Relaxed crystal structures

Ba24Zr2TaMoO32 (P4/mmm), relaxed in r2SCAN:
{"group": "P4/mmm", "cell": {"a": 10.75, "c": 10.744}, "sites": [["Mo", "1a", 0, 0, 0], ["Ta", "1c", 0.5, 0.5, 0], ["Zr", "2e", 0, 0.5, 0.5], ["Ba", "8s", 0.2461, 0, 0.2484], ["Ba", "8t", 0.2476, 0.5, 0.2494], ["Ba", "4j", 0.2453, 0.2453, 0], ["Ba", "4k", 0.2483, 0.2483, 0.5], ["O", "8r", 0.2515, 0.2515, 0.2496], ["O", "4l", 0.2068, 0, 0], ["O", "2g", 0, 0, 0.206], ["O", "4n", 0.3107, 0.5, 0], ["O", "2h", 0.5, 0.5, 0.1896], ["O", "4i", 0, 0.5, 0.2987], ["O", "4o", 0.2013, 0.5, 0.5], ["O", "4m", 0.2996, 0, 0.5]]}

Ba24Zr3TcO31F (P4mm), relaxed in r2SCAN:
{"group": "P4mm", "cell": {"a": 10.753, "c": 10.806}, "sites": [["Tc", "1a", 0, 0, 0.9851], ["Zr", "1b", 0.5, 0.5, -0.0002], ["Zr", "2c", 0.5, 0, 0.5011], ["Ba", "4e", 0.2511, 0, 0.2562], ["Ba", "4e", 0.2464, 0, 0.746], ["Ba", "4f", 0.2507, 0.5, 0.2483], ["Ba", "4f", 0.249, 0.5, 0.7528], ["Ba", "4d", 0.2462, 0.2462, 0], ["Ba", "4d", 0.2515, 0.2515, 0.5011], ["O", "4d", 0.2486, 0.2486, 0.2502], ["O", "4d", 0.2504, 0.2504, 0.7507], ["O", "4e", 0.1941, 0, -0.0007], ["F", "1a", 0, 0, 0.3134], ["O", "1a", 0, 0, 0.7685], ["O", "4f", 0.2988, 0.5, 0.0008], ["O", "1b", 0.5, 0.5, 0.2006], ["O", "1b", 0.5, 0.5, 0.8011], ["O", "2c", 0.5, 0, 0.2975], ["O", "2c", 0.5, 0, 0.6987], ["O", "4f", 0.2011, 0.5, 0.4995], ["O", "4e", 0.3009, 0, 0.4984]]}

Ba24Zr3TcO31Cl (P4mm), relaxed in r2SCAN:
{"group": "P4mm", "cell": {"a": 10.791, "c": 10.758}, "sites": [["Tc", "1a", 0, 0, 0.988], ["Zr", "1b", 0.5, 0.5, -0.0004], ["Zr", "2c", 0.5, 0, 0.5032], ["Ba", "4e", 0.2615, 0, 0.2462], ["Ba", "4e", 0.2481, 0, 0.7529], ["Ba", "4f", 0.255, 0.5, 0.2565], ["Ba", "4f", 0.2513, 0.5, 0.7447], ["Ba", "4d", 0.2513, 0.2513, -0.0005], ["Ba", "4d", 0.2389, 0.2389, 0.4997], ["O", "4d", 0.2489, 0.2489, 0.2492], ["O", "4d", 0.2499, 0.2499, 0.7502], ["O", "4e", 0.1939, 0, 1.0006], ["Cl", "1a", 0, 0, 0.3898], ["O", "1a", 0, 0, 0.7793], ["O", "4f", 0.2997, 0.5, 0.0016], ["O", "1b", 0.5, 0.5, 0.2029], ["O", "1b", 0.5, 0.5, 0.8005], ["O", "2c", 0.5, 0, 0.2954], ["O", "2c", 0.5, 0, 0.7013], ["O", "4f", 0.2003, 0.5, 0.4998], ["O", "4e", 0.3036, 0, 0.5]]}

Ba24PaZr2TcO32 (P4/mmm), relaxed in r2SCAN:
{"group": "P4/mmm", "cell": {"a": 10.79, "c": 10.883}, "sites": [["Tc", "1a", 0, 0, 0], ["Pa", "1c", 0.5, 0.5, 0], ["Zr", "2e", 0, 0.5, 0.5], ["Ba", "8s", 0.2417, 0, 0.2567], ["Ba", "8t", 0.2431, 0.5, 0.2542], ["Ba", "4j", 0.2425, 0.2425, 0], ["Ba", "4k", 0.2469, 0.2469, 0.5], ["O", "8r", 0.251, 0.251, 0.2494], ["O", "4l", 0.1928, 0, 0], ["O", "2g", 0, 0, 0.2709], ["O", "4n", 0.2949, 0.5, 0], ["O", "2h", 0.5, 0.5, 0.2018], ["O", "4i", 0, 0.5, 0.3021], ["O", "4o", 0.2008, 0.5, 0.5], ["O", "4m", 0.3015, 0, 0.5]]}

Ba24ThZr2RuO32 (P4/mmm), relaxed in r2SCAN:
{"group": "P4/mmm", "cell": {"a": 10.801, "c": 10.88}, "sites": [["Ru", "1a", 0, 0, 0], ["Th", "1c", 0.5, 0.5, 0], ["Zr", "2e", 0, 0.5, 0.5], ["Ba", "8s", 0.2441, 0, 0.2576], ["Ba", "8t", 0.2445, 0.5, 0.2529], ["Ba", "4j", 0.2451, 0.2451, 0], ["Ba", "4k", 0.2516, 0.2516, 0.5], ["O", "8r", 0.2496, 0.2496, 0.2492], ["O", "4l", 0.1845, 0, 0], ["O", "2g", 0, 0, 0.2495], ["O", "4n", 0.2821, 0.5, 0], ["O", "2h", 0.5, 0.5, 0.214], ["O", "4i", 0, 0.5, 0.3026], ["O", "4o", 0.1999, 0.5, 0.5], ["O", "4m", 0.3002, 0, 0.5]]}

Ba24ThZr2RuO32 (P4/mmm), relaxed in r2SCANh:
{"group": "P4/mmm", "cell": {"a": 10.784, "c": 10.863}, "sites": [["Ru", "1a", 0, 0, 0], ["Th", "1c", 0.5, 0.5, 0], ["Zr", "2e", 0, 0.5, 0.5], ["Ba", "8s", 0.2441, 0, 0.2574], ["Ba", "8t", 0.2446, 0.5, 0.253], ["Ba", "4j", 0.2451, 0.2451, 0], ["Ba", "4k", 0.2515, 0.2515, 0.5], ["O", "8r", 0.2496, 0.2496, 0.2492], ["O", "4l", 0.184, 0, 0], ["O", "2g", 0, 0, 0.2471], ["O", "4n", 0.282, 0.5, 0], ["O", "2h", 0.5, 0.5, 0.214], ["O", "4i", 0, 0.5, 0.3028], ["O", "4o", 0.1997, 0.5, 0.5], ["O", "4m", 0.3003, 0, 0.5]]}

Ba24Zr3RuO31S (P4mm), relaxed in r2SCAN:
{"group": "P4mm", "cell": {"a": 10.804, "c": 10.766}, "sites": [["Ru", "1a", 0, 0, 0.9845], ["Zr", "1b", 0.5, 0.5, 0], ["Zr", "2c", 0.5, 0, 0.5039], ["Ba", "4e", 0.2585, 0, 0.2449], ["Ba", "4e", 0.2521, 0, 0.7547], ["Ba", "4f", 0.2552, 0.5, 0.2626], ["Ba", "4f", 0.2536, 0.5, 0.7374], ["Ba", "4d", 0.2569, 0.2569, -0.0008], ["Ba", "4d", 0.2288, 0.2288, 0.4972], ["O", "4d", 0.2503, 0.2503, 0.2465], ["O", "4d", 0.2493, 0.2493, 0.7502], ["O", "4e", 0.185, 0, 1.0016], ["S", "1a", 0, 0, 0.3767], ["O", "1a", 0, 0, 0.7841], ["O", "4f", 0.2999, 0.5, 0.001], ["O", "1b", 0.5, 0.5, 0.2021], ["O", "1b", 0.5, 0.5, 0.8002], ["O", "2c", 0.5, 0, 0.3001], ["O", "2c", 0.5, 0, 0.7056], ["O", "4f", 0.1997, 0.5, 0.5001], ["O", "4e", 0.3052, 0, 0.5077]]}

Ba24Zr3RuO31S (Cm), relaxed in r2SCAN:
{"group": "Cm", "cell": {"a": 15.322, "b": 15.331, "c": 10.829, "beta": 90.06}, "sites": [["Ba", "2a", 0, 0, 0], ["Ba", "2a", 0.0115, 0, 0.5025], ["Ba", "2a", 0.4841, 0, 0.9843], ["Ba", "2a", 0.5136, 0, 0.5172], ["Ba", "4b", 0.1292, 0.1233, 0.2497], ["Ba", "4b", 0.1296, 0.1243, 0.7529], ["Ba", "4b", 0.1326, 0.3756, 0.7632], ["Ba", "4b", 0.1406, 0.3698, 0.2364], ["Ba", "4b", 0.2432, 0.252, 0.5046], ["Ba", "4b", 0.2602, 0.2448, 0.9989], ["Ba", "4b", 0.3741, 0.1357, 0.2742], ["Ba", "4b", 0.3796, 0.1281, 0.7368], ["Ba", "4b", 0.3808, 0.375, 0.7468], ["Ba", "4b", 0.3822, 0.3759, 0.2556], ["Zr", "2a", 0.7559, 0, 0.5012], ["Zr", "4b", 0.0044, 0.2496, 0.0012], ["Ru", "2a", 0.2531, 0, 0.5035], ["O", "2a", 0.0045, 0, 0.2513], ["O", "2a", 0.0053, 0, 0.7512], ["O", "2a", 0.2538, 0, 0.3188], ["O", "2a", 0.2545, 0, 0.6909], ["O", "2a", 0.5063, 0, 0.7516], ["O", "2a", 0.7581, 0, 0.7023], ["O", "2a", 0.7599, 0, 0.3013], ["O", "4b", 0.0073, 0.2472, 0.2008], ["O", "4b", 0.0068, 0.2494, 0.799], ["O", "4b", 0.104, 0.1475, 0.0007], ["O", "4b", 0.1037, 0.3482, 0.9988], ["O", "4b", 0.1533, 0.1005, 0.5022], ["O", "4b", 0.156, 0.401, 0.5037], ["O", "4b", 0.2535, 0.2481, 0.2507], ["O", "4b", 0.255, 0.2493, 0.7507], ["O", "4b", 0.3511, 0.1003, 0.5057], ["O", "4b", 0.3547, 0.3982, 0.5011], ["O", "4b", 0.4029, 0.1531, 0.9971], ["O", "4b", 0.4033, 0.3496, 0.0011], ["S", "2a", 0.5037, 0, 0.2487]]}

Ba24Zr3RuO31S (Pmm2), relaxed in r2SCAN:
{"group": "Pmm2", "cell": {"a": 10.795, "b": 10.838, "c": 10.739}, "sites": [["Zr", "1a", 0, 0, 0.9761], ["Zr", "1d", 0.5, 0.5, -0.0006], ["Ru", "1c", 0.5, 0, 0.503], ["Zr", "1b", 0, 0.5, 0.5033], ["Ba", "2e", 0.2662, 0, 0.2453], ["Ba", "2g", 0, 0.2633, 0.244], ["Ba", "2e", 0.2605, 0, 0.7527], ["Ba", "2g", 0, 0.2616, 0.7556], ["Ba", "2f", 0.2564, 0.5, 0.2593], ["Ba", "2h", 0.5, 0.2546, 0.2645], ["Ba", "2f", 0.2578, 0.5, 0.7386], ["Ba", "2h", 0.5, 0.2503, 0.7337], ["Ba", "4i", 0.2575, 0.2549, 0.9992], ["Ba", "4i", 0.2309, 0.2301, 0.496], ["O", "4i", 0.2512, 0.251, 0.2475], ["O", "4i", 0.2488, 0.2482, 0.7471], ["O", "2e", 0.1954, 0, 0.002], ["O", "2g", 0, 0.1931, 0.0046], ["S", "1a", 0, 0, 0.3626], ["O", "1a", 0, 0, 0.7935], ["O", "2f", 0.3001, 0.5, -0.0004], ["O", "2h", 0.5, 0.3007, 0.001], ["O", "1d", 0.5, 0.5, 0.2028], ["O", "1d", 0.5, 0.5, 0.7981], ["O", "1c", 0.5, 0, 0.3039], ["O", "1b", 0, 0.5, 0.3014], ["O", "1c", 0.5, 0, 0.7061], ["O", "1b", 0, 0.5, 0.7062], ["O", "2f", 0.2003, 0.5, 0.4997], ["O", "2h", 0.5, 0.1988, 0.5001], ["O", "2e", 0.3169, 0, 0.5051], ["O", "2g", 0, 0.3054, 0.509]]}
